Relaxed crystal structures

UCuGa (P63mc), relaxed in r2SCAN:
{"group": "P6_3mc", "cell": {"a": 4.352, "c": 7.033}, "sites": [["U", "2a", 0, 0, 0], ["Cu", "2b", "1/3", "2/3", 0.2936], ["Ga", "2b", "1/3", "2/3", 0.7273]]}

PtZnGa (F-43m), relaxed in r2SCAN:
{"group": "F-43m", "cell": {"a": 5.912}, "sites": [["Zn", "4a", 0, 0, 0], ["Pt", "4c", 0.25, 0.25, 0.25], ["Ga", "4b", 0.5, 0.5, 0.5]]}

PtGaAl (Pnma), relaxed in r2SCAN:
{"group": "Pnma", "cell": {"a": 5.996, "b": 3.914, "c": 8.026}, "sites": [["Ga", "4c", 0.059, 0.25, 0.6612], ["Al", "4c", 0.1566, 0.25, 0.0419], ["Pt", "4c", 0.7612, 0.25, 0.1482]]}
